Relaxed point defects in MgP2 (C2/c)

Each is one defect in a periodic cell, named by the atoms that it adds and removes. Nearby atoms may have rearranged, and its site needn't be the most stable one. Unless it was free, the lattice is the bulk crystal's, which may come from another functional.

P in place of one Mg atom (Mg15P33, charge +1), loosely relaxed in r2SCAN:
48
Lattice="-2.8262 5.581 -8.5696 -2.8262 -5.581 -8.5696 -11.1759 0 -0.03" pbc="T T T"
P -11.817 0.713 -15.12
P -6.352 0.505 -14.987
P -4.949 -0.766 -13.887
P -13.072 1.926 -13.801
Mg -7.786 2.11 -13.577
Mg -10.495 -0.648 -13.365
Mg -14.688 0.61 -12.4
Mg -6.297 -1.991 -12.192
P -12.06 -2.14 -11.982
P -9.103 0.83 -11.841
P -5.055 2.145 -10.924
P -10.778 -3.505 -10.829
P -13.332 -0.851 -10.728
P -7.746 -0.459 -10.712
P -4.798 -3.429 -10.614
P -10.346 2.153 -10.595
P -6.29 0.831 -9.66
P -8.974 3.496 -9.512
P -3.426 -2.139 -9.442
Mg -9.262 -2.06 -9.232
Mg -3.614 3.446 -9.181
Mg -6.274 -4.931 -9.127
Mg -11.894 0.597 -9.071
Mg -4.961 -0.639 -8.067
Mg -10.558 4.907 -8.123
Mg -13.214 -3.561 -7.911
Mg -7.646 2.054 -7.945
P -7.787 -3.477 -7.759
P -13.47 1.971 -7.573
P -4.902 4.837 -7.562
P -10.582 -0.838 -7.462
P -6.501 -2.12 -6.599
P -12.135 3.44 -6.589
P -9.111 0.472 -6.463
P -6.193 3.532 -6.37
P -11.618 -2.317 -6.23
P -3.672 0.875 -6.244
P -7.703 -0.769 -5.35
P -4.944 2.232 -5.12
Mg -10.599 2.023 -5.028
P -2.129 -0.565 -4.638
Mg -6.403 0.681 -3.782
Mg -9.011 -2.109 -3.704
P -3.517 -1.962 -3.494
P -12.001 0.711 -3.353
P -4.906 -0.762 -2.207
P -10.562 -0.614 -2.249
P -9.204 0.681 -1.1

P in place of one Mg atom (Mg15P33, charge +3), loosely relaxed in r2SCAN:
48
Lattice="-2.8262 5.581 -8.5696 -2.8262 -5.581 -8.5696 -11.1759 0 -0.03" pbc="T T T"
P -11.917 0.846 -15.111
P -6.369 0.508 -15.002
P -4.921 -0.727 -13.927
P -13.075 2.044 -13.688
Mg -7.773 2.137 -13.581
Mg -10.439 -0.678 -13.396
Mg -14.737 0.654 -12.392
Mg -6.209 -1.902 -12.16
P -12.09 -2.112 -12.049
P -9.133 0.9 -11.858
P -5.098 2.214 -10.952
P -10.838 -3.493 -10.907
P -13.341 -0.827 -10.768
P -7.752 -0.406 -10.788
P -4.828 -3.365 -10.536
P -10.34 2.185 -10.535
P -6.264 0.819 -9.708
Mg -9.182 -2.12 -9.46
P -3.368 -2.115 -9.434
P -8.962 3.478 -9.397
Mg -3.578 3.396 -9.16
Mg -6.273 -4.945 -9.054
Mg -11.837 0.547 -9.145
Mg -4.92 -0.643 -8.076
Mg -10.61 4.923 -8.148
Mg -13.247 -3.686 -8.023
Mg -7.549 2.017 -7.93
P -7.819 -3.403 -7.682
P -10.424 -0.906 -7.513
P -13.361 1.868 -7.522
P -4.883 4.764 -7.531
P -11.441 -2.459 -6.551
P -6.5 -2.059 -6.586
P -12.126 3.457 -6.611
P -9.046 0.426 -6.49
P -6.046 3.372 -6.287
P -3.487 0.725 -6.107
P -7.665 -0.74 -5.292
Mg -10.622 2.034 -5.072
P -4.769 2.15 -4.986
P -2.268 -0.492 -4.541
Mg -6.383 0.708 -3.726
Mg -8.963 -2.008 -3.596
P -3.643 -1.877 -3.428
P -12.1 0.82 -3.363
P -10.68 -0.592 -2.334
P -4.983 -0.722 -2.086
P -9.227 0.618 -1.224

P in place of one Mg atom (Mg15P33, charge -1), relaxed in r2SCAN:
48
Lattice="-2.8262 5.581 -8.5696 -2.8262 -5.581 -8.5696 -11.1759 0 -0.03" pbc="T T T"
P -11.801 0.702 -15.099
P -6.301 0.52 -14.989
P -4.952 -0.8 -13.867
P -13.119 1.955 -13.871
Mg -7.692 2.178 -13.547
Mg -10.493 -0.673 -13.395
Mg -14.709 0.64 -12.406
Mg -6.279 -2.18 -12.267
P -12.063 -2.167 -12.004
P -9.09 0.825 -11.918
P -10.687 -3.479 -10.869
P -5.083 2.134 -10.859
P -7.731 -0.52 -10.84
P -13.291 -0.828 -10.739
P -10.367 2.094 -10.648
P -4.745 -3.384 -10.505
P -6.342 0.742 -9.703
P -11.888 -4.856 -9.635
P -3.358 -2.09 -9.397
P -9.077 3.392 -9.435
Mg -9.189 -2.034 -9.261
Mg -3.62 3.54 -9.207
Mg -6.291 -4.91 -9.115
Mg -11.865 0.61 -9.085
Mg -4.976 -0.639 -8.138
Mg -10.54 4.884 -8.048
Mg -13.125 -3.52 -7.901
Mg -7.605 2.027 -7.938
P -13.389 2.146 -7.785
P -7.784 -3.466 -7.736
P -4.916 4.879 -7.551
P -10.478 -0.8 -7.541
P -3.674 0.921 -6.684
P -6.475 -2.117 -6.587
P -12.067 3.413 -6.536
P -9.081 0.505 -6.426
P -6.188 3.541 -6.367
P -11.6 -2.226 -6.308
P -7.698 -0.791 -5.324
P -4.877 2.111 -5.336
Mg -10.67 1.913 -4.939
P -2.383 -0.323 -4.258
Mg -6.285 0.645 -3.81
Mg -9.061 -2.125 -3.712
P -3.522 -1.904 -3.324
P -12.031 0.666 -3.177
P -10.46 -0.574 -2.15
P -4.991 -0.824 -2.049

P in place of one Mg atom (Mg15P33, charge -3), loosely relaxed in r2SCAN:
48
Lattice="-2.8262 5.581 -8.5696 -2.8262 -5.581 -8.5696 -11.1759 0 -0.03" pbc="T T T"
P -6.214 0.534 -14.985
P -11.98 0.767 -14.951
P -4.953 -0.883 -13.848
P -13.291 2.082 -13.752
Mg -10.491 -0.615 -13.413
Mg -7.558 2.157 -13.387
Mg -6.32 -2.401 -12.339
Mg -14.778 0.585 -12.273
P -11.962 -2.198 -12.007
P -8.993 0.708 -11.869
P -10.573 -3.506 -10.876
P -7.693 -0.693 -10.754
P -5.197 1.948 -10.821
P -13.189 -0.857 -10.732
P -10.303 2.032 -10.653
P -4.61 -3.393 -10.591
P -11.704 -4.881 -9.573
P -6.247 0.458 -9.576
P -8.947 3.337 -9.503
P -3.247 -2.162 -9.411
Mg -3.643 3.45 -9.377
Mg -6.28 -4.849 -9.235
Mg -9.168 -2.106 -9.193
Mg -11.842 0.612 -9.056
Mg -4.935 -0.902 -8.013
Mg -7.512 1.941 -8.007
Mg -10.436 4.776 -8.033
Mg -12.991 -3.535 -7.88
P -13.478 2.056 -7.703
P -4.762 5.029 -7.746
P -7.819 -3.575 -7.641
P -10.431 -0.77 -7.499
P -6.336 3.885 -6.755
P -6.475 -2.285 -6.466
P -3.92 1.006 -6.507
P -12.083 3.341 -6.543
P -9 0.496 -6.39
P -11.723 -2.022 -6.222
P -5.277 2.442 -5.513
P -7.635 -0.832 -5.276
Mg -10.659 1.85 -4.851
P -3.319 0.511 -4.51
Mg -6.117 0.673 -3.9
Mg -9.037 -2.095 -3.627
P -3.471 -1.58 -3.62
P -11.959 0.524 -3.193
P -4.996 -0.782 -2.144
P -10.359 -0.521 -2.068

P in place of one Mg atom (Mg15P33, charge +2, atomic moments summing to 0.5 μB), loosely relaxed in r2SCAN:
48
Lattice="-2.8262 5.581 -8.5696 -2.8262 -5.581 -8.5696 -11.1759 0 -0.03" pbc="T T T"
P -11.829 0.751 -15.107
P -6.362 0.511 -14.996
P -4.933 -0.73 -13.902
P -13.072 1.999 -13.8
Mg -7.786 2.132 -13.589
Mg -10.431 -0.679 -13.393
Mg -14.706 0.672 -12.417
Mg -6.229 -1.916 -12.143
P -12.073 -2.111 -12.026
P -9.107 0.87 -11.848
P -10.823 -3.492 -10.876
P -5.084 2.209 -10.948
P -13.339 -0.817 -10.763
P -7.742 -0.417 -10.738
P -10.351 2.181 -10.582
P -4.817 -3.376 -10.536
P -6.252 0.834 -9.68
P -3.371 -2.108 -9.434
P -8.983 3.467 -9.432
Mg -9.207 -2.105 -9.346
Mg -3.581 3.414 -9.167
Mg -6.264 -4.952 -9.058
Mg -11.86 0.589 -9.128
Mg -4.925 -0.652 -8.058
Mg -10.578 4.927 -8.128
Mg -13.224 -3.647 -8
Mg -7.58 2.027 -7.923
P -7.792 -3.455 -7.735
P -10.477 -0.832 -7.547
P -13.397 1.903 -7.516
P -4.878 4.769 -7.53
P -6.496 -2.094 -6.603
P -12.134 3.462 -6.592
P -11.504 -2.392 -6.512
P -9.084 0.472 -6.477
P -6.047 3.385 -6.29
P -3.502 0.744 -6.108
P -7.674 -0.739 -5.346
Mg -10.605 2.043 -5.054
P -4.79 2.143 -4.983
P -2.25 -0.489 -4.541
Mg -8.991 -2.054 -3.694
Mg -6.408 0.683 -3.733
P -3.629 -1.89 -3.445
P -12.081 0.812 -3.357
P -10.644 -0.603 -2.335
P -4.971 -0.737 -2.101
P -9.222 0.622 -1.195

P in place of one Mg atom (Mg15P33, charge -2, atomic moments summing to 0.5 μB), loosely relaxed in r2SCAN:
48
Lattice="-2.8262 5.581 -8.5696 -2.8262 -5.581 -8.5696 -11.1759 0 -0.03" pbc="T T T"
P -6.202 0.534 -14.991
P -11.943 0.759 -14.974
P -4.944 -0.873 -13.84
P -13.243 2.086 -13.787
Mg -7.705 2.095 -13.548
Mg -10.504 -0.639 -13.402
Mg -6.282 -2.34 -12.284
Mg -14.735 0.609 -12.337
P -12.008 -2.203 -12.022
P -9.021 0.724 -11.861
P -10.577 -3.452 -10.882
P -5.072 2.127 -10.905
P -7.621 -0.581 -10.768
P -13.227 -0.863 -10.743
P -4.628 -3.442 -10.592
P -10.335 2.025 -10.645
P -6.205 0.697 -9.664
P -11.676 -4.821 -9.553
P -9.019 3.322 -9.459
P -3.296 -2.166 -9.427
Mg -3.536 3.505 -9.309
Mg -6.271 -4.886 -9.222
Mg -9.137 -2.04 -9.236
Mg -11.866 0.588 -9.057
Mg -4.967 -0.813 -8.117
Mg -7.533 1.988 -7.971
Mg -10.485 4.787 -8
Mg -13.007 -3.498 -7.889
P -7.842 -3.577 -7.709
P -4.763 4.998 -7.704
P -13.486 1.993 -7.643
P -10.411 -0.753 -7.52
P -6.494 -2.239 -6.592
P -6.25 3.803 -6.642
P -12.098 3.309 -6.511
P -8.998 0.509 -6.389
P -3.888 0.905 -6.442
P -11.68 -2.027 -6.252
P -5.18 2.365 -5.409
P -7.628 -0.841 -5.321
Mg -10.69 1.789 -4.824
P -3.279 0.337 -4.432
Mg -6.184 0.654 -3.86
Mg -9.014 -2.094 -3.647
P -3.684 -1.708 -3.612
P -11.967 0.425 -3.151
P -5.06 -0.807 -2.102
P -10.273 -0.516 -2.037
